Relaxed crystal structures

MgNi4O5(O2)2 (P2/c), relaxed in r2SCAN:
{"group": "P2/c", "cell": {"a": 7.833, "b": 5.264, "c": 11.231, "beta": 132.57}, "sites": [["Mg", "2e", 0, 0.2153, 0.25], ["Ni", "4g", 0.2082, 0.4846, 0.0434], ["Ni", "4g", 0.3573, 0.3901, 0.8438], ["O", "2f", 0.5, 0.5595, 0.25], ["O", "4g", 0.0925, 0.4275, 0.1425], ["O", "4g", 0.215, 0.1382, 0.9831], ["O", "4g", 0.2229, 0.1217, 0.8678], ["O", "4g", 0.3134, 0.3773, 0.4544]]}

MgNiO2 (P4/mmm), relaxed in r2SCAN:
{"group": "P4/mmm", "cell": {"a": 2.955, "c": 4.171}, "sites": [["Mg", "1a", 0, 0, 0], ["Ni", "1d", 0.5, 0.5, 0.5], ["O", "1b", 0, 0, 0.5], ["O", "1c", 0.5, 0.5, 0]]}

Mg2NiO3 (C2/m), relaxed in r2SCAN:
{"group": "C2/m", "cell": {"a": 5.14, "b": 8.902, "c": 5.118, "beta": 109.55}, "sites": [["Mg", "2a", 0, 0, 0], ["Mg", "2d", 0, 0.5, 0.5], ["Mg", "4g", 0, 0.3315, 0], ["Ni", "4h", 0, 0.1664, 0.5], ["O", "4i", 0.2522, 0, 0.7524], ["O", "8j", 0.25, 0.334, 0.7521]]}

Mg7NiO8 (P4/mmm), relaxed in r2SCAN:
{"group": "P4/mmm", "cell": {"a": 4.201, "c": 8.395}, "sites": [["Mg", "1a", 0, 0, 0], ["Mg", "1b", 0, 0, 0.5], ["Mg", "1c", 0.5, 0.5, 0], ["Mg", "4i", 0, 0.5, 0.2516], ["Ni", "1d", 0.5, 0.5, 0.5], ["O", "2e", 0, 0.5, 0.5], ["O", "2f", 0, 0.5, 0], ["O", "2g", 0, 0, 0.2508], ["O", "2h", 0.5, 0.5, 0.2494]]}
